Relaxed structures from a DFT study of the reaction Y* + BCl3(g) → [1 B in Y's place]* + YCl3(g) at a top Y atom (originally bonded to 5 O) on bare bixbyite Y2O3(111)

They can include metastable forms and reference structures, such as a clean host or a free molecule. Learned potentials proposed many of the starting structures, and made any amorphous part.

A slab (BO72Y47), relaxed in r2SCAN+rVV10 with the first 40 atoms held:
120
Lattice="14.9658 0 0 -7.4829 12.9608 0 0 0 27.5" pbc="T T F"
O -0.028 6.558 6
O -1.793 9.699 6
O 1.81 9.658 6
O 3.585 6.307 6.317
O -3.818 6.697 6.316
O 0.222 12.912 6.317
O 9.199 3.11 6.449
O 7.665 6.412 6.45
O 10.955 0.029 6.457
O 5.573 3.434 6.451
O 2.027 3.454 6.459
O 9.457 9.473 6.458
Y -0.003 8.639 6.75
Y 7.278 2.026 6.811
Y 9.565 5.29 6.811
Y 5.596 5.64 6.811
Y -1.866 5.791 6.893
Y 3.394 8.45 6.894
Y -1.538 11.675 6.894
Y 11.103 2.109 7.04
Y 3.754 2.286 7.041
Y 1.62 5.534 7.039
Y 7.582 8.562 7.041
Y -3.504 8.785 7.039
Y 1.873 11.597 7.039
Y 0.318 2.337 7.259
Y -5.621 11.512 7.259
Y 5.294 12.068 7.259
O 1.976 0.774 7.368
O 13.301 1.325 7.368
O 7.161 10.857 7.368
O 5.379 0.816 7.641
O 11.563 4.25 7.64
O 5.496 7.889 7.642
O -0.355 4.382 7.806
O 3.86 10.463 7.805
O -3.515 11.071 7.805
O -1.696 7.598 8.076
O 1.743 7.694 8.076
O -0.058 10.624 8.076
O 7.55 2.292 9.014
O 5.632 5.265 8.973
O 9.197 5.37 9.001
O 3.645 2.478 9.226
O 7.826 8.558 9.208
O 10.97 1.931 9.258
O 2.034 5.16 9.333
O 0.294 2.097 9.447
O -4.083 8.648 9.353
O -5.812 11.66 9.429
O 2.032 12.148 9.373
O 5.522 12.155 9.438
Y 2.133 0.878 9.839
Y 11.053 4.139 9.85
Y 5.828 7.474 9.796
Y 7.172 10.664 9.814
Y 5.615 1.275 9.856
Y 13.097 1.383 9.912
Y 0.045 4.341 9.979
Y 7.416 4.334 9.968
Y -3.77 10.792 10.002
Y 3.721 10.777 9.989
Y 3.914 4.488 10.184
Y 1.833 7.308 10.222
Y 9.385 7.282 10.241
Y -2.14 7.756 10.182
Y 0.287 10.889 10.191
Y 9.094 1.156 10.343
O -1.763 9.934 10.547
O -1.909 3.535 10.553
O -0.256 6.556 10.602
O 5.467 9.449 10.64
O 2.003 9.469 10.629
O -3.454 12.939 10.707
O 11.349 6.17 10.752
O 3.95 6.74 10.834
O 7.19 0.004 10.894
O 7.354 6.372 11.037
O 5.746 3.214 11.119
O 9.091 3.484 11.218
O 7.534 10.979 11.946
O 1.657 1.041 11.971
O 12.939 1.051 12.097
O 3.756 11.09 12.132
O 0.317 4.253 12.217
O -4.03 10.533 12.224
O 9.454 0.817 12.428
O 11.066 3.841 12.437
B 9.707 3.997 12.36
O 3.351 4.374 12.393
O 9.595 7.686 12.482
O 0.167 10.487 12.46
O -2.038 7.793 12.61
Y -1.949 10.025 12.741
Y -1.646 3.222 12.834
Y -0.284 6.361 12.794
O 1.668 7.35 12.76
Y 11.285 6.169 12.927
Y 5.637 9.98 12.95
Y 3.783 6.618 13.005
Y 2.215 9.712 12.979
Y -3.965 12.798 13.015
Y 1.761 2.813 13.166
Y 5.143 3.474 13.159
O 9.121 4.91 13.204
Y 7.602 6.603 13.169
Y 9.007 9.928 13.152
Y 0.278 12.524 13.185
Y 14.841 0.005 13.274
Y 3.741 12.785 13.359
O 5.677 5.537 13.631
O 4.049 8.628 13.582
O -1.902 12.09 13.579
O -1.889 5.232 13.739
O 7.263 8.659 13.686
O 3.764 1.958 13.772
O -0.097 2.102 13.995
O -5.739 11.918 14.013
O 5.648 11.87 14.053
O 2.008 11.609 14.172

A slab (BO72Y47), relaxed in r2SCAN+rVV10 with the first 40 atoms held:
120
Lattice="14.9658 0 0 -7.4829 12.9608 0 0 0 27.5" pbc="T T F"
O -0.028 6.558 6
O -1.793 9.699 6
O 1.81 9.658 6
O 3.585 6.307 6.317
O -3.818 6.697 6.316
O 0.222 12.912 6.317
O 9.199 3.11 6.449
O 7.665 6.412 6.45
O 10.955 0.029 6.457
O 5.573 3.434 6.451
O 2.027 3.454 6.459
O 9.457 9.473 6.458
Y -0.003 8.639 6.75
Y 7.278 2.026 6.811
Y 9.565 5.29 6.811
Y 5.596 5.64 6.811
Y -1.866 5.791 6.893
Y 3.394 8.45 6.894
Y -1.538 11.675 6.894
Y 11.103 2.109 7.04
Y 3.754 2.286 7.041
Y 1.62 5.534 7.039
Y 7.582 8.562 7.041
Y -3.504 8.785 7.039
Y 1.873 11.597 7.039
Y 0.318 2.337 7.259
Y -5.621 11.512 7.259
Y 5.294 12.068 7.259
O 1.976 0.774 7.368
O 13.301 1.325 7.368
O 7.161 10.857 7.368
O 5.379 0.816 7.641
O 11.563 4.25 7.64
O 5.496 7.889 7.642
O -0.355 4.382 7.806
O 3.86 10.463 7.805
O -3.515 11.071 7.805
O -1.696 7.598 8.076
O 1.743 7.694 8.076
O -0.058 10.624 8.076
O 7.572 2.288 9.008
O 5.651 5.281 8.967
O 9.209 5.367 9.005
O 10.968 1.915 9.25
O 3.612 2.474 9.211
O 7.826 8.565 9.216
O 2.031 5.147 9.315
O 0.299 2.097 9.429
O -4.064 8.646 9.361
O -5.81 11.642 9.434
O 2.034 12.149 9.382
O 5.506 12.156 9.446
Y 2.134 0.863 9.833
Y 5.582 1.328 9.834
Y 13.127 1.411 9.819
Y 11.046 4.136 9.838
Y 5.831 7.46 9.798
Y 7.174 10.655 9.828
Y 0.05 4.336 9.969
Y 7.403 4.323 9.999
Y -3.749 10.793 10.017
Y 3.728 10.786 9.991
Y 3.929 4.463 10.227
Y 1.84 7.233 10.187
Y 9.39 7.276 10.245
Y -2.135 7.759 10.19
Y 0.291 10.928 10.221
Y 9.097 1.157 10.348
O -1.912 3.525 10.529
O -0.266 6.539 10.58
O 1.984 9.44 10.588
O -1.704 9.944 10.588
O 5.437 9.456 10.662
O -3.455 12.94 10.701
O 7.136 0.042 10.831
O 11.361 6.15 10.762
O 3.963 6.732 10.829
O 5.701 3.25 11.032
O 7.369 6.377 11.029
O 9.131 3.435 11.211
O 1.607 1 11.948
O 12.998 1.03 12.002
O 7.515 10.946 11.96
O 0.284 4.256 12.199
O -4.026 10.474 12.207
O 3.658 11.066 12.214
O 9.491 0.54 12.422
B 9.739 3.951 12.36
O 3.283 4.376 12.367
O 11.086 3.725 12.484
O 9.607 7.679 12.483
O -2.019 7.783 12.611
O 1.666 7.311 12.664
O 0.278 10.608 12.668
Y -1.616 3.239 12.822
Y -0.295 6.342 12.774
Y 2.167 9.49 12.771
Y -1.899 10.028 12.776
Y 11.277 6.152 12.928
Y 3.828 6.491 12.997
Y 5.606 9.933 12.978
Y -4.004 12.784 13.016
Y 11.478 0 13.088
Y 7.353 0.059 13.066
Y 1.789 2.817 13.129
O 9.193 4.943 13.136
Y 9.011 9.875 13.137
Y 5.324 3.278 13.239
Y 7.601 6.555 13.171
Y 7.438 12.936 13.276
O 6.877 1.972 13.616
O 5.711 5.506 13.578
O 3.997 8.575 13.586
O -2.039 12.017 13.592
O 3.666 1.909 13.737
O -1.888 5.221 13.738
O 7.239 8.627 13.679
O -0.114 2.079 13.965
O -5.755 11.862 14.029
O 5.63 11.888 14.026
